Relaxed point defects in HgN3 (P21/c)

Each is one defect in a periodic cell, named by the atoms that it adds and removes. Nearby atoms may have rearranged, and its site needn't be the most stable one. Unless it was free, the lattice is the bulk crystal's, which may come from another functional.

One Hg vacancy (Hg19N60, charge -2), loosely relaxed in r2SCAN+rVV10:
79
Lattice="8.2661 0 5.7972 9.1119 0 -5.833 0 12.4879 0" pbc="T T T"
Hg 8.134 6.732 -4.088
N 9.968 9.075 -3.841
N 6.514 9.016 -3.718
N 10.411 10.102 -3.52
N 6.868 10.087 -3.436
N 7.246 11.205 -3.221
N 10.891 11.169 -3.245
N 5.34 1.272 -2.604
N 12.207 1.261 -2.63
N 8.756 1.312 -2.43
N 5.724 2.386 -2.358
N 12.635 2.363 -2.404
N 9.141 2.417 -2.24
N 6.082 3.45 -2.064
N 13.058 3.41 -2.13
N 9.543 3.517 -2.086
Hg 7.98 5.623 -1.772
Hg 11.384 5.683 -1.766
Hg 4.459 5.782 -1.728
Hg 14.89 5.75 -1.75
Hg 10.491 12.099 -1.298
Hg 3.38 11.993 -1.223
Hg 14.232 12.017 -1.199
Hg 7.071 12.055 -1.197
N 8.887 9.626 -0.99
N 1.898 9.618 -0.931
N 15.758 9.577 -0.949
N 5.35 9.694 -0.854
N 12.427 9.684 -0.838
N 9.292 8.594 -0.651
N 2.321 8.59 -0.599
N 5.747 8.642 -0.566
N 12.797 8.62 -0.569
N 16.197 8.56 -0.615
N 9.718 7.504 -0.35
N 2.759 7.498 -0.319
N 6.164 7.535 -0.329
N 13.19 7.501 -0.344
N 16.668 7.478 -0.337
N 14.605 4.949 0.274
N 0.742 4.95 0.289
N 4.196 4.979 0.302
N 7.658 4.978 0.313
N 11.218 4.953 0.296
N 1.154 3.835 0.518
N 11.636 3.843 0.517
N 4.585 3.858 0.517
N 15.058 3.857 0.529
N 8.098 3.89 0.597
N 1.53 2.777 0.794
N 4.953 2.79 0.775
N 12.035 2.788 0.788
N 15.498 2.826 0.829
N 8.517 2.857 0.919
Hg 10.311 0.426 1.141
Hg 3.171 0.46 1.15
Hg 6.889 0.393 1.235
Hg 13.999 0.482 1.173
Hg 2.456 6.706 1.704
Hg 12.925 6.706 1.687
Hg 5.975 6.814 1.731
Hg 9.386 6.875 1.738
N 7.847 8.993 1.995
N 11.311 9.035 1.999
N 4.31 9.092 2.066
N 8.24 10.089 2.186
N 4.745 10.133 2.344
N 11.664 10.099 2.299
N 8.613 11.193 2.407
N 5.182 11.231 2.574
N 12.041 11.214 2.55
N 6.473 1.348 3.17
N 10.144 1.285 3.161
N 6.959 2.413 3.439
N 10.532 2.401 3.376
N 10.894 3.47 3.657
N 7.408 3.441 3.752
Hg 9.247 5.728 4.044
Hg 8.277 12.373 5.644

One Hg vacancy (Hg19N60, charge -4), loosely relaxed in r2SCAN+rVV10:
79
Lattice="8.2661 0 5.7972 9.1119 0 -5.833 0 12.4879 0" pbc="T T T"
Hg 8.077 6.636 -4.133
N 6.527 9.033 -3.873
N 9.925 9.002 -3.663
N 6.951 10.094 -3.636
N 7.408 11.189 -3.472
N 10.388 10.002 -3.272
N 10.894 11.03 -2.942
N 5.406 1.336 -2.689
N 12.194 1.198 -2.512
N 8.963 1.33 -2.55
N 5.713 2.469 -2.499
N 12.605 2.289 -2.282
N 9.216 2.452 -2.274
N 6.015 3.59 -2.307
N 13.039 3.352 -2.026
N 9.498 3.573 -2.022
Hg 11.429 5.538 -1.869
Hg 7.889 5.646 -1.766
Hg 4.44 5.766 -1.78
Hg 7.173 12.167 -1.52
Hg 14.874 12.018 -1.285
N 15.628 9.347 -1.164
N 5.456 9.648 -1.018
Hg 10.543 12.043 -1.004
N 8.814 9.655 -0.858
N 12.462 9.701 -0.794
N 16.144 8.404 -0.742
N 5.808 8.605 -0.657
N 1.841 9.772 -0.73
N 9.23 8.602 -0.605
N 12.801 8.615 -0.579
Hg 4.129 12.306 -0.62
N 2.249 8.713 -0.506
N 16.686 7.387 -0.38
N 9.664 7.5 -0.379
N 13.171 7.479 -0.395
N 6.176 7.497 -0.346
N 2.684 7.596 -0.315
N 14.65 4.86 0.228
N 0.644 4.959 0.28
N 7.622 4.987 0.312
N 11.164 5.012 0.257
N 4.198 5.05 0.261
N 15.058 3.734 0.417
N 4.637 3.938 0.446
N 15.443 2.666 0.643
N 8.117 3.917 0.563
N 11.536 3.923 0.624
N 5.047 2.879 0.666
N 1.291 4.044 0.728
Hg 13.205 0.289 0.772
N 8.592 2.898 0.848
Hg 6.884 0.442 0.932
N 11.885 2.902 1.046
Hg 2.112 0.525 1.194
N 1.909 3.213 1.24
Hg 10.151 0.304 1.439
Hg 2.48 6.828 1.74
Hg 12.882 6.791 1.665
Hg 9.434 6.874 1.73
Hg 5.908 6.886 1.769
N 7.809 8.898 1.967
N 4.279 9.036 2.001
N 11.282 8.905 2.102
N 8.127 10.007 2.23
N 4.728 10.103 2.216
N 11.6 10.008 2.388
N 5.162 11.192 2.398
N 8.415 11.118 2.514
N 11.916 11.114 2.668
N 6.441 1.435 2.839
N 6.937 2.46 3.193
N 9.848 1.277 3.376
N 10.361 2.337 3.595
N 7.387 3.453 3.609
N 10.837 3.361 3.888
Hg 5.74 5.63 4.003
Hg 9.29 5.726 4.036
Hg 8.138 12.456 5.657

One Hg vacancy (Hg19N60, charge -1, atomic moments summing to 0.7 μB), loosely relaxed in r2SCAN+rVV10:
79
Lattice="8.2661 0 5.7972 9.1119 0 -5.833 0 12.4879 0" pbc="T T T"
Hg 8.145 6.735 -4.084
N 9.958 9.086 -3.818
N 6.503 9.016 -3.696
N 10.384 10.125 -3.516
N 6.865 10.087 -3.43
N 10.848 11.204 -3.256
N 7.256 11.207 -3.231
N 5.311 1.275 -2.608
N 12.217 1.263 -2.618
N 8.755 1.291 -2.426
N 5.707 2.385 -2.361
N 12.636 2.37 -2.397
N 9.134 2.401 -2.249
N 6.074 3.445 -2.067
N 13.049 3.421 -2.126
N 9.531 3.504 -2.116
Hg 7.979 5.609 -1.781
Hg 11.368 5.684 -1.754
Hg 4.479 5.78 -1.722
Hg 14.865 5.782 -1.742
Hg 10.467 12.117 -1.301
Hg 3.456 11.983 -1.198
Hg 14.105 12 -1.199
Hg 7.061 12.069 -1.228
N 1.903 9.602 -0.917
N 8.878 9.648 -0.892
N 5.364 9.687 -0.818
N 12.429 9.691 -0.845
N 15.9 9.715 -0.804
N 2.324 8.573 -0.584
N 9.278 8.603 -0.586
N 12.802 8.629 -0.57
N 5.772 8.638 -0.537
N 16.278 8.65 -0.543
N 2.766 7.484 -0.306
N 6.205 7.533 -0.312
N 9.703 7.503 -0.329
N 13.192 7.511 -0.337
N 16.673 7.532 -0.326
N 0.743 4.929 0.291
N 4.22 4.968 0.308
N 7.666 4.956 0.305
N 11.18 4.956 0.303
N 14.608 4.975 0.278
N 1.097 3.787 0.471
N 4.592 3.843 0.528
N 11.606 3.851 0.533
N 15.045 3.872 0.519
N 8.092 3.86 0.577
N 1.414 2.698 0.69
N 4.941 2.77 0.794
N 12.014 2.8 0.809
N 15.468 2.832 0.809
N 8.5 2.819 0.888
Hg 10.348 0.475 1.125
Hg 3.148 0.457 1.167
Hg 6.826 0.478 1.187
Hg 13.995 0.482 1.175
Hg 2.463 6.693 1.716
Hg 5.975 6.746 1.719
Hg 9.441 6.749 1.708
Hg 12.94 6.727 1.699
N 11.303 9.056 2.015
N 4.33 9.074 2.073
N 7.832 9.062 2.103
N 4.737 10.125 2.349
N 8.228 10.139 2.317
N 11.675 10.113 2.315
N 8.627 11.253 2.517
N 5.156 11.232 2.58
N 12.069 11.224 2.567
N 6.604 1.299 3.224
N 10.09 1.292 3.174
N 10.51 2.398 3.402
N 7.011 2.41 3.451
N 7.405 3.466 3.729
N 10.91 3.455 3.671
Hg 9.248 5.73 4.065
Hg 8.387 12.138 4.771

One Hg vacancy (Hg19N60, charge -3, atomic moments summing to 0.7 μB), loosely relaxed in r2SCAN+rVV10:
79
Lattice="8.2661 0 5.7972 9.1119 0 -5.833 0 12.4879 0" pbc="T T T"
Hg 8.107 6.697 -4.106
N 6.523 9.027 -3.797
N 9.926 9.019 -3.734
N 6.897 10.1 -3.544
N 10.379 10.029 -3.364
N 7.297 11.217 -3.358
N 10.878 11.069 -3.054
N 5.323 1.337 -2.705
N 12.17 1.212 -2.552
N 8.877 1.269 -2.496
N 5.708 2.453 -2.494
N 12.571 2.311 -2.334
N 9.174 2.39 -2.249
N 6.067 3.527 -2.222
N 13.004 3.382 -2.115
N 9.494 3.505 -2.029
Hg 11.413 5.529 -1.858
Hg 14.851 5.686 -1.76
Hg 7.955 5.666 -1.74
Hg 4.416 5.783 -1.749
Hg 7.114 12.093 -1.345
Hg 14.197 12.062 -1.324
Hg 10.564 12.093 -1.104
N 15.719 9.536 -0.975
N 5.466 9.61 -0.948
N 8.832 9.667 -0.909
N 1.914 9.724 -0.806
N 12.435 9.675 -0.843
Hg 3.96 12.192 -0.753
N 16.162 8.523 -0.638
N 5.829 8.565 -0.607
N 9.255 8.629 -0.613
N 12.793 8.603 -0.587
N 2.304 8.668 -0.539
N 16.63 7.445 -0.354
N 9.701 7.537 -0.356
N 13.176 7.479 -0.367
N 6.212 7.455 -0.324
N 2.722 7.551 -0.313
N 14.617 4.895 0.271
N 0.614 4.981 0.266
N 4.207 4.994 0.281
N 7.665 4.965 0.329
N 11.185 4.956 0.264
N 4.593 3.857 0.443
N 15.075 3.794 0.477
N 4.947 2.776 0.645
N 8.1 3.866 0.576
N 11.581 3.853 0.552
N 15.513 2.751 0.73
N 1.209 4.01 0.668
N 8.514 2.821 0.856
N 11.959 2.807 0.88
Hg 2.013 0.472 1.028
Hg 6.834 0.412 1.087
Hg 13.761 0.44 1.067
N 1.778 3.124 1.148
Hg 10.302 0.311 1.367
Hg 2.463 6.784 1.725
Hg 5.945 6.756 1.737
Hg 12.864 6.773 1.688
Hg 9.429 6.91 1.739
N 7.828 8.983 2.036
N 4.291 9.073 2.001
N 11.343 9.002 2.088
N 8.183 10.09 2.242
N 4.745 10.113 2.266
N 11.745 10.086 2.299
N 5.215 11.193 2.481
N 8.505 11.208 2.475
N 12.139 11.189 2.515
N 6.413 1.386 3.017
N 9.983 1.306 3.298
N 6.91 2.435 3.309
N 10.431 2.398 3.493
N 7.376 3.446 3.652
N 10.849 3.455 3.762
Hg 9.248 5.748 4.047
Hg 7.985 12.278 5.341

One N vacancy (Hg20N59, charge +1), loosely relaxed in r2SCAN+rVV10:
79
Lattice="8.2661 0 5.7972 9.1119 0 -5.833 0 12.4879 0" pbc="T T T"
N 10.123 3.519 -5.081
Hg 8.987 0.439 -4.619
Hg 8.085 6.83 -3.989
N 6.561 9.057 -3.823
N 9.979 9.064 -3.75
N 6.956 10.104 -3.507
N 10.37 10.117 -3.454
N 7.361 11.204 -3.237
N 10.778 11.224 -3.21
N 5.306 1.267 -2.609
N 8.773 1.27 -2.605
N 12.148 1.326 -2.639
N 5.698 2.378 -2.352
N 9.179 2.382 -2.38
N 12.617 2.401 -2.363
N 9.565 3.441 -2.098
N 6.069 3.433 -2.043
N 13.055 3.424 -2.029
Hg 4.397 5.739 -1.776
Hg 11.457 5.745 -1.812
Hg 7.892 5.703 -1.7
Hg 7.058 11.957 -1.189
Hg 10.539 11.985 -1.167
Hg 13.981 12.008 -1.222
Hg 3.622 12.083 -1.201
N 5.444 9.633 -0.915
N 12.389 9.643 -0.906
N 15.794 9.603 -0.902
N 8.921 9.629 -0.815
N 2.024 9.805 -0.747
N 5.846 8.595 -0.589
N 9.348 8.569 -0.615
N 12.794 8.601 -0.6
N 16.273 8.605 -0.584
N 9.799 7.459 -0.475
N 2.347 8.717 -0.52
N 6.268 7.497 -0.318
N 13.225 7.501 -0.346
N 16.766 7.54 -0.259
N 2.659 7.559 -0.347
N 11.141 4.956 0.223
N 0.801 4.529 0.341
N 7.721 4.939 0.334
N 4.16 5.03 0.273
N 14.754 4.981 0.278
N 8.08 3.801 0.535
N 15.08 3.847 0.531
N 4.54 3.915 0.538
N 11.574 3.871 0.533
N 8.428 2.726 0.785
N 15.402 2.775 0.836
N 11.993 2.846 0.868
N 4.901 2.859 0.855
Hg 13.781 0.49 1.146
Hg 3.337 0.501 1.19
Hg 6.799 0.463 1.171
Hg 10.317 0.471 1.206
Hg 9.637 6.482 1.496
Hg 5.988 6.729 1.703
Hg 2.57 6.835 1.726
Hg 12.948 6.764 1.696
N 4.345 9.054 2.011
N 7.849 9.052 2.12
N 11.318 9.083 2.076
N 4.705 10.114 2.318
N 8.216 10.121 2.383
N 11.717 10.136 2.356
N 5.088 11.228 2.572
N 8.609 11.244 2.595
N 12.135 11.246 2.584
N 6.545 1.277 3.189
N 10.056 1.296 3.217
N 6.973 2.382 3.421
N 10.431 2.428 3.429
N 7.389 3.428 3.704
N 10.777 3.502 3.688
Hg 5.747 5.657 4.027
Hg 8.936 6.537 3.951
Hg 8.375 12.098 4.599

One N vacancy (Hg20N59, charge -1), loosely relaxed in r2SCAN+rVV10:
79
Lattice="8.2661 0 5.7972 9.1119 0 -5.833 0 12.4879 0" pbc="T T T"
N 9.897 3.524 -5.007
Hg 8.928 0.285 -4.572
Hg 7.983 6.822 -4.083
N 9.965 9.013 -3.794
N 6.418 9.117 -3.765
N 6.857 10.145 -3.455
N 10.357 10.058 -3.486
N 7.31 11.227 -3.181
N 10.764 11.167 -3.224
N 12.168 1.278 -2.656
N 8.712 1.214 -2.583
N 5.286 1.322 -2.583
N 5.689 2.44 -2.368
N 12.633 2.371 -2.431
N 9.141 2.314 -2.339
N 13.064 3.411 -2.154
N 6.071 3.502 -2.104
N 9.55 3.358 -2.04
Hg 11.395 5.903 -1.985
Hg 14.832 5.756 -1.795
Hg 7.98 5.772 -1.732
Hg 4.416 5.942 -1.727
Hg 3.546 11.918 -1.182
Hg 10.517 11.904 -1.159
Hg 14.001 12.072 -1.188
Hg 7.038 12.049 -1.142
N 8.917 9.647 -0.87
N 1.981 9.798 -0.93
N 12.375 9.75 -0.88
N 15.794 9.84 -0.88
N 5.575 9.777 -0.78
N 9.302 8.579 -0.604
N 12.715 8.67 -0.624
N 16.033 8.739 -0.593
N 2.629 8.863 -0.608
N 5.961 8.711 -0.531
N 9.688 7.466 -0.357
N 13.069 7.539 -0.414
N 16.283 7.589 -0.358
N 6.352 7.593 -0.321
N 3.264 7.918 -0.282
N 11.201 5.031 0.221
N 7.69 4.952 0.276
N 14.633 4.974 0.265
N 4.306 5.084 0.304
N 4.627 3.936 0.489
N 8.105 3.853 0.536
N 11.577 3.914 0.463
N 15.003 3.854 0.508
N 1.477 2.693 0.555
N 4.932 2.842 0.731
N 11.941 2.839 0.729
N 15.366 2.79 0.799
N 8.502 2.808 0.854
Hg 3.414 0.358 1.205
Hg 10.338 0.54 1.169
Hg 6.849 0.583 1.219
Hg 13.742 0.574 1.161
Hg 1.903 6.215 1.227
Hg 12.754 6.734 1.612
Hg 5.959 6.76 1.675
Hg 9.388 6.649 1.855
N 11.255 9.152 1.896
N 7.807 9.169 2.04
N 4.443 9.049 2.224
N 11.693 10.167 2.246
N 8.208 10.216 2.327
N 4.792 10.132 2.436
N 12.149 11.243 2.55
N 5.145 11.278 2.613
N 8.626 11.326 2.568
N 10.119 1.324 3.204
N 6.574 1.373 3.238
N 10.533 2.44 3.417
N 7.031 2.463 3.485
N 10.917 3.502 3.679
N 7.464 3.499 3.778
Hg 9.387 6.09 4.466
Hg 8.417 11.981 4.633

One N vacancy (Hg20N59, charge -2, atomic moments summing to 0.7 μB), loosely relaxed in r2SCAN+rVV10:
79
Lattice="8.2661 0 5.7972 9.1119 0 -5.833 0 12.4879 0" pbc="T T T"
Hg 9.17 0.277 -4.298
Hg 8.183 6.791 -4.068
N 10.012 8.925 -3.886
N 6.465 8.927 -3.835
N 10.634 9.862 -3.515
N 6.7 10.031 -3.545
N 6.94 11.181 -3.316
N 11.249 10.801 -3.143
N 12.339 1.189 -2.514
N 5.298 1.289 -2.521
N 12.666 2.33 -2.32
N 5.651 2.414 -2.301
N 9.548 3.517 -2.326
N 8.772 2.725 -2.212
N 12.984 3.419 -2.058
N 6.012 3.494 -2.048
Hg 4.415 5.652 -1.746
Hg 14.892 5.696 -1.713
Hg 7.869 5.94 -1.657
Hg 11.459 5.909 -1.716
Hg 9.872 0 -1.63
Hg 6.955 11.966 -1.238
Hg 14.256 12.009 -1.192
Hg 3.357 12.012 -1.144
N 15.818 9.488 -1.044
N 1.853 9.579 -0.981
N 8.841 9.666 -1.003
N 5.391 9.633 -0.858
N 16.232 8.476 -0.667
N 2.326 8.576 -0.641
N 5.812 8.595 -0.557
N 9.268 8.653 -0.641
N 12.504 9.756 -0.649
N 12.831 8.661 -0.468
N 16.666 7.392 -0.351
N 2.82 7.515 -0.344
N 6.242 7.503 -0.286
N 13.167 7.505 -0.313
N 9.707 7.57 -0.327
N 14.645 4.928 0.321
N 0.761 4.973 0.341
N 4.224 4.979 0.335
N 7.654 5.006 0.332
N 11.034 5.022 0.254
N 15.066 3.818 0.544
N 8.098 3.906 0.543
N 1.211 3.88 0.59
N 4.598 3.856 0.572
N 11.605 4.016 0.604
N 15.462 2.76 0.807
N 8.52 2.856 0.805
N 1.637 2.841 0.878
N 4.954 2.789 0.851
Hg 10.597 0.391 0.95
N 12.133 3.071 1.015
Hg 6.881 0.49 1.132
Hg 13.545 0.514 1.114
Hg 3.283 0.336 1.286
Hg 12.94 6.727 1.735
Hg 2.492 6.838 1.72
Hg 5.969 6.741 1.779
Hg 9.42 6.866 1.765
N 7.873 9.085 1.913
N 4.502 8.98 2.108
N 11.294 8.958 2.075
N 8.264 10.164 2.151
N 4.896 10.055 2.331
N 11.654 10.014 2.41
N 8.646 11.275 2.386
N 5.283 11.172 2.524
N 12.041 11.113 2.682
N 6.573 1.4 3.099
N 10.157 1.293 3.231
N 7.016 2.479 3.371
N 10.499 2.406 3.502
N 7.432 3.514 3.707
N 10.838 3.494 3.779
Hg 9.276 5.712 4.07
Hg 8.239 12.109 4.674

One N vacancy (Hg20N59, charge -4, atomic moments summing to 0.7 μB), loosely relaxed in r2SCAN+rVV10:
79
Lattice="8.2661 0 5.7972 9.1119 0 -5.833 0 12.4879 0" pbc="T T T"
Hg 9.217 0.582 -4.313
N 10.009 8.971 -4.151
Hg 8.182 6.745 -4.081
N 6.502 8.926 -3.866
N 10.593 9.889 -3.674
N 6.673 10.048 -3.579
N 6.852 11.207 -3.366
N 11.172 10.807 -3.21
N 12.356 1.25 -2.413
N 5.237 1.38 -2.383
N 12.691 2.375 -2.193
N 5.647 2.473 -2.182
N 9.647 3.46 -2.115
N 8.834 2.706 -2
N 6.07 3.559 -1.991
N 13.004 3.469 -1.913
Hg 4.498 5.572 -1.813
Hg 7.842 5.945 -1.658
Hg 11.481 5.974 -1.715
Hg 9.718 12.296 -1.634
Hg 6.763 12.045 -1.298
N 8.709 9.547 -1.231
Hg 3.154 11.917 -1.026
N 2.24 8.317 -0.874
N 5.325 9.642 -0.925
N 16.221 8.3 -0.798
N 9.209 8.599 -0.786
N 12.651 9.818 -0.737
Hg 15.002 11.994 -0.724
N 5.744 8.6 -0.629
N 12.895 8.706 -0.543
N 16.696 7.271 -0.38
N 2.831 7.376 -0.404
N 13.157 7.533 -0.359
N 9.708 7.578 -0.381
N 6.161 7.509 -0.343
N 10.983 5.098 0.249
N 4.282 5.017 0.349
N 14.689 4.956 0.339
N 0.769 4.953 0.378
N 7.647 5.127 0.373
N 15.042 3.828 0.59
N 1.317 3.934 0.72
N 4.728 3.947 0.674
N 8.112 4.053 0.653
N 11.595 4.161 0.704
Hg 12.979 0.529 0.772
N 15.371 2.752 0.87
Hg 10.22 0.545 0.989
N 5.16 2.931 1.035
N 8.554 3.036 0.997
Hg 6.939 0.47 1.129
N 1.843 2.965 1.087
N 12.156 3.292 1.227
Hg 3.635 0.356 1.386
Hg 2.46 6.892 1.712
N 7.814 8.954 1.711
Hg 5.87 6.878 1.815
Hg 12.917 6.867 1.75
Hg 9.404 6.962 1.798
N 11.293 8.995 1.832
N 4.429 8.932 2.047
N 8.218 10.025 1.994
N 4.889 9.998 2.272
N 11.621 10.018 2.308
N 8.608 11.108 2.277
N 5.323 11.071 2.504
N 11.976 11.073 2.72
N 6.69 1.363 3.155
N 10.031 1.459 3.329
N 7.086 2.441 3.465
N 10.461 2.523 3.616
N 7.451 3.487 3.846
N 10.888 3.58 3.927
Hg 9.287 5.571 4.001
Hg 5.777 5.581 4.052
N 9.943 9.176 4.383
N 6.66 9.241 4.532
Hg 8.631 11.713 4.798

One interstitial Hg atom (Hg21N60, charge +2), loosely relaxed in r2SCAN+rVV10:
81
Lattice="8.2661 0 5.7972 9.1119 0 -5.833 0 12.4879 0" pbc="T T T"
Hg 9.029 0.468 -4.767
Hg 11.52 6.699 -4.099
Hg 8.106 6.785 -4.139
N 9.928 9.06 -3.838
N 6.497 9.088 -3.675
N 10.362 10.096 -3.553
N 6.908 10.154 -3.478
N 7.343 11.273 -3.353
N 10.819 11.191 -3.318
N 8.759 1.246 -2.702
N 12.249 1.256 -2.67
N 5.319 1.269 -2.63
N 9.172 2.34 -2.381
N 5.692 2.393 -2.377
N 12.656 2.362 -2.39
N 6.065 3.447 -2.074
N 9.581 3.37 -2.06
N 13.043 3.398 -2.05
Hg 7.948 5.794 -1.773
Hg 4.375 5.712 -1.723
Hg 11.38 5.781 -1.703
Hg 14.85 5.678 -1.642
Hg 3.364 12.193 -1.365
Hg 7.367 12.348 -1.432
Hg 10.648 11.904 -1.262
Hg 14.033 12.046 -1.283
N 8.846 9.718 -0.932
N 15.846 9.684 -0.928
N 1.959 9.686 -0.836
N 5.171 9.465 -0.747
N 12.383 9.733 -0.703
N 16.214 8.627 -0.624
N 9.23 8.67 -0.611
N 2.322 8.627 -0.532
N 12.755 8.66 -0.466
N 16.601 7.512 -0.373
N 5.733 8.477 -0.448
N 2.713 7.512 -0.28
N 13.153 7.536 -0.278
N 9.627 7.564 -0.34
N 6.272 7.443 -0.237
N 4.24 4.915 0.331
N 7.672 4.939 0.263
N 0.754 4.982 0.29
N 11.126 4.985 0.322
N 14.6 4.959 0.395
Hg 5.552 11.409 0.396
N 4.637 3.798 0.525
N 1.141 3.864 0.502
N 8.121 3.885 0.569
N 11.562 3.884 0.55
N 15.027 3.855 0.629
N 5.02 2.725 0.769
N 1.502 2.792 0.769
N 11.978 2.837 0.829
N 15.437 2.808 0.913
N 8.594 2.874 0.932
Hg 7.249 0.974 1.05
Hg 10.489 0.48 1.067
Hg 13.843 0.552 1.085
Hg 3.215 0.666 1.075
Hg 12.894 6.732 1.733
Hg 9.428 6.873 1.729
Hg 6.004 6.49 1.781
N 7.668 9.164 1.871
N 11.258 9.057 2.087
N 8.121 10.186 2.188
N 11.644 10.122 2.327
N 4.296 8.711 2.502
N 12.064 11.239 2.514
N 8.583 11.268 2.456
N 4.661 9.801 2.573
N 5.07 10.948 2.594
N 10.167 1.269 3.125
N 6.655 1.307 3.167
N 10.509 2.406 3.374
N 7.038 2.39 3.549
N 10.828 3.479 3.659
N 7.414 3.413 3.944
Hg 9.207 5.848 4.068
Hg 8.336 11.948 4.519

One interstitial Hg atom (Hg21N60, charge -2), loosely relaxed in r2SCAN+rVV10:
81
Lattice="8.2661 0 5.7972 9.1119 0 -5.833 0 12.4879 0" pbc="T T T"
Hg 9.015 0.298 -4.76
Hg 8.004 6.811 -4.133
N 6.61 9.125 -3.839
N 9.88 8.941 -3.479
N 7.021 10.171 -3.525
N 10.229 10.033 -3.304
N 10.604 11.172 -3.18
N 7.424 11.26 -3.224
N 11.935 1.316 -2.735
N 5.427 1.436 -2.671
N 8.722 1.223 -2.604
N 12.349 2.412 -2.475
N 5.715 2.582 -2.474
N 9.095 2.341 -2.38
N 12.767 3.456 -2.18
N 5.984 3.69 -2.235
N 9.469 3.418 -2.132
Hg 4.207 5.833 -1.893
Hg 7.888 5.665 -1.839
Hg 11.295 5.673 -1.758
Hg 3.717 12.05 -1.3
Hg 13.945 12.185 -1.33
Hg 10.42 12.038 -1.176
N 5.27 9.503 -1.07
N 12.343 9.708 -0.961
N 15.714 9.676 -1.001
Hg 6.968 12.16 -1.029
N 5.635 8.424 -0.855
N 12.743 8.647 -0.723
N 16.095 8.633 -0.662
N 8.948 9.652 -0.723
N 6.03 7.306 -0.624
N 13.161 7.537 -0.503
N 9.369 8.59 -0.511
N 16.505 7.535 -0.382
N 9.78 7.475 -0.313
N 2.673 7.534 -0.235
N 2.438 8.72 -0.128
N 2.226 9.851 -0.025
N 7.644 4.907 0.221
N 4.034 4.989 0.153
N 14.48 4.964 0.179
N 4.429 3.853 0.284
N 11.07 4.902 0.289
N 0.561 4.986 0.299
N 4.823 2.774 0.442
N 8.031 3.787 0.467
N 11.519 3.811 0.527
N 1.005 3.88 0.502
N 14.991 3.922 0.506
N 8.399 2.726 0.749
N 1.433 2.834 0.752
N 11.948 2.769 0.804
N 15.486 2.937 0.87
Hg 3.283 0.519 1.054
Hg 13.948 0.578 1.09
Hg 10.307 0.44 1.238
Hg 5.917 6.673 1.555
Hg 12.84 6.818 1.554
Hg 2.443 6.563 1.696
Hg 9.388 6.571 1.655
Hg 7.173 9.32 1.672
N 11.733 9.275 1.736
Hg 7.242 12.332 1.653
N 12.192 10.271 2.113
N 4.048 9.025 2.193
N 4.347 10.132 2.364
N 4.706 11.276 2.487
N 12.645 11.326 2.473
N 5.829 1.667 2.898
N 9.91 11.051 3.23
N 10.256 1.327 3.255
N 6.494 2.575 3.267
N 9.261 8.783 3.341
N 9.607 9.903 3.286
N 10.539 2.481 3.417
N 7.184 3.464 3.635
N 10.811 3.589 3.639
Hg 5.705 5.61 3.913
Hg 9.03 5.712 4.046
Hg 8.01 12.391 4.253

One interstitial Hg atom (Hg21N60, charge +1, atomic moments summing to 0.7 μB), loosely relaxed in r2SCAN+rVV10:
81
Lattice="8.2661 0 5.7972 9.1119 0 -5.833 0 12.4879 0" pbc="T T T"
Hg 8.982 0.53 -4.812
Hg 11.557 6.703 -4.091
Hg 8.114 6.756 -4.122
N 9.935 9.042 -3.837
N 6.534 9.125 -3.721
N 10.372 10.077 -3.554
N 6.948 10.181 -3.483
N 10.836 11.168 -3.327
N 7.384 11.295 -3.318
N 8.823 1.304 -2.759
N 12.27 1.251 -2.674
N 5.299 1.262 -2.563
N 9.221 2.398 -2.436
N 12.669 2.358 -2.398
N 5.694 2.377 -2.319
N 9.601 3.429 -2.072
N 13.055 3.399 -2.066
N 6.085 3.429 -2.023
Hg 7.931 5.782 -1.764
Hg 4.386 5.647 -1.714
Hg 14.839 5.695 -1.695
Hg 11.4 5.783 -1.709
Hg 3.247 12.18 -1.355
Hg 7.457 12.288 -1.361
Hg 10.677 11.954 -1.302
Hg 14.028 12.043 -1.193
N 5.204 9.34 -1.027
N 8.877 9.719 -0.941
N 15.863 9.696 -0.873
N 1.928 9.659 -0.829
N 5.717 8.37 -0.63
N 16.228 8.63 -0.597
N 9.263 8.672 -0.623
N 12.361 9.737 -0.638
N 2.321 8.61 -0.528
N 16.608 7.51 -0.365
N 9.668 7.568 -0.353
N 12.752 8.668 -0.416
N 6.239 7.343 -0.308
N 2.735 7.504 -0.279
N 13.167 7.55 -0.24
N 4.193 4.86 0.336
N 0.712 5.039 0.286
N 7.693 4.99 0.278
N 11.151 5.006 0.325
N 14.583 4.975 0.36
Hg 5.398 11.336 0.359
N 4.603 3.747 0.538
N 1.102 3.924 0.51
N 11.595 3.91 0.559
N 15.008 3.876 0.613
N 8.196 3.955 0.599
N 4.995 2.68 0.785
N 1.47 2.858 0.785
N 12.019 2.868 0.844
N 15.415 2.833 0.916
Hg 10.486 0.538 1.034
Hg 7.299 0.885 1.044
N 8.693 2.969 0.974
Hg 3.126 0.657 1.056
Hg 13.829 0.552 1.166
Hg 5.995 6.531 1.733
Hg 9.425 6.866 1.708
Hg 12.911 6.727 1.766
N 7.651 9.127 1.859
N 11.247 9.035 2.107
N 8.11 10.14 2.192
N 11.607 10.112 2.337
N 8.59 11.211 2.469
N 12.001 11.237 2.522
N 4.324 8.705 2.572
N 4.679 9.798 2.712
N 5.081 10.94 2.749
N 6.675 1.311 3.12
N 10.112 1.31 3.069
N 10.465 2.434 3.341
N 7.051 2.393 3.507
N 10.793 3.497 3.659
N 7.413 3.414 3.921
Hg 9.194 5.862 4.057
Hg 8.284 11.949 4.498
